Relaxed surfaces of TaCo3Ga2 (P-3m1)

Miller indices refer to the conventional cell with roughly a = 4.2 Å, c = 5.1 Å. A slab's termination, or an adsorbate's site, needn't be the most stable one. Unless it was free, the lattice is the bulk crystal's, which may come from another functional.

A (0001) slab (18 Co, 12 Ga and 6 Ta atoms, net moment 10.2 μB), relaxed in r2SCAN:
36
Lattice="4.1257 0 0 0 7.1458 0 0 0 30.1788" pbc="T T F"
Co 0 7.111 7.652
Ga 2.063 5.913 8.317
Ga 0 2.385 8.366
Co 2.063 1.173 9.156
Co 0 4.755 9.208
Ta 2.063 3.577 9.886
Ta 0 0.002 10.009
Co 0 2.403 10.862
Co 2.063 5.958 10.87
Ga 2.063 1.219 11.684
Ga 0 4.759 11.692
Co 2.063 3.614 12.502
Co 0 7.126 12.566
Ga 0 2.386 13.399
Ga 2.063 5.961 13.405
Co 2.063 1.191 14.218
Co 0 4.769 14.249
Ta 0 0 15.106
Ta 2.063 3.573 15.072
Co 2.063 5.95 15.93
Co 0 2.382 15.96
Ga 2.063 1.187 16.78
Ga 0 4.758 16.773
Co 2.063 3.592 17.613
Co 0 7.105 17.677
Ga 0 2.354 18.495
Ga 2.063 5.96 18.486
Co 2.063 1.17 19.317
Co 0 4.761 19.309
Ta 2.063 3.571 20.17
Ta 0 7.142 20.293
Co 0 2.4 21.023
Co 2.063 5.964 20.971
Ga 2.063 1.188 21.812
Ga 0 4.805 21.862
Co 2.063 3.608 22.527

A (0001) slab (9 Co, 6 Ga and 3 Ta atoms, net moment 5.1 μB), relaxed in r2SCAN with the first 8 atoms held:
18
Lattice="4.1257 0 0 -2.0628 3.5729 0 0 0 29.3361" pbc="T T F"
Co 0 0 11.7
Ga 0 2.382 12.543
Co 2.063 1.191 13.404
Ta 0 0 14.247
Co 0 2.382 15.089
Ga 2.063 1.191 15.95
Co 0 0 16.793
Ga 0 2.382 17.636
Ga 0 2.382 7.595
Co 2.063 1.191 8.487
Ta 0 0 9.054
Co 0 2.382 10.057
Ga 2.063 1.191 10.884
Co 2.063 1.191 18.472
Ta 0 0 19.345
Co 0 2.382 20.213
Ga 2.063 1.191 21.041
Co 0 0 21.681

A (01-12) slab (15 Co, 10 Ga and 5 Ta atoms, net moment 13.2 μB), relaxed in r2SCAN:
30
Lattice="4.1257 0 0 0 8.775 0 0 0 23.2054" pbc="T T F"
Ga 2.063 2.948 7.381
Ga 2.063 8.747 7.399
Co 0 1.502 7.491
Co 0 4.334 7.546
Ta 2.063 5.802 7.47
Co 0 7.304 7.494
Ta 0 0.004 9.477
Co 2.063 1.48 9.501
Co 2.063 4.428 9.536
Ga 0 5.847 9.539
Co 2.063 7.267 9.477
Ga 0 2.921 9.57
Co 0 1.432 11.579
Ta 2.063 2.91 11.603
Co 0 4.387 11.626
Ga 2.063 5.846 11.643
Co 0 7.297 11.603
Ga 2.063 8.748 11.562
Ga 0 2.898 13.636
Co 2.063 1.391 13.669
Co 2.063 4.339 13.704
Ta 0 5.815 13.728
Co 2.063 7.327 13.729
Ga 0 8.747 13.667
Ta 2.063 0.017 15.735
Co 0 1.485 15.659
Co 0 4.317 15.715
Co 0 7.291 15.711
Ga 2.063 2.871 15.824
Ga 2.063 5.847 15.806

A (11-20) slab (15 Co, 10 Ga and 5 Ta atoms, net moment 11.9 μB), relaxed in r2SCAN:
30
Lattice="5.0929 0 0 0 7.1458 0 0 0 23.1513" pbc="T T F"
Ga 3.403 1.25 7.379
Ga 1.69 5.896 7.379
Co 0.888 1.191 7.489
Ta 0 3.573 7.455
Co 4.205 5.955 7.489
Co 2.546 3.573 7.587
Ta 0 0 9.469
Co 2.546 0 9.528
Ga 1.714 2.359 9.536
Co 4.275 2.416 9.489
Co 0.818 4.73 9.489
Ga 3.379 4.787 9.536
Co 0.852 1.183 11.576
Ga 3.412 1.19 11.576
Ta 0 3.573 11.576
Co 2.546 3.573 11.576
Ga 1.681 5.956 11.576
Co 4.241 5.963 11.576
Co 2.546 0 13.623
Ga 1.714 2.359 13.615
Ga 3.379 4.787 13.615
Ta 0 0 13.683
Co 4.275 2.416 13.662
Co 0.818 4.73 13.662
Co 2.546 3.573 15.565
Co 0.888 1.191 15.663
Ta 0 3.573 15.696
Co 4.205 5.955 15.663
Ga 3.403 1.25 15.772
Ga 1.69 5.896 15.772

A (10-10) slab (9 Co, 6 Ga and 3 Ta atoms, net moment 6.9 μB), relaxed in r2SCAN:
18
Lattice="4.1257 0 0 0 5.0929 0 0 0 24.4278" pbc="T T F"
Ga 0 1.674 7.486
Co 0 4.179 7.54
Ta 2.063 0.013 8.554
Co 2.063 2.567 8.665
Co 0 0.84 9.86
Ga 0 3.389 9.858
Ga 2.063 1.697 11.03
Co 2.063 4.264 10.981
Ta 0 0 12.214
Co 0 2.546 12.214
Co 2.063 0.829 13.446
Ga 2.063 3.396 13.398
Ga 0 1.704 14.57
Co 0 4.252 14.567
Co 2.063 2.526 15.763
Ta 2.063 5.08 15.874
Co 0 0.914 16.888
Ga 0 3.419 16.942
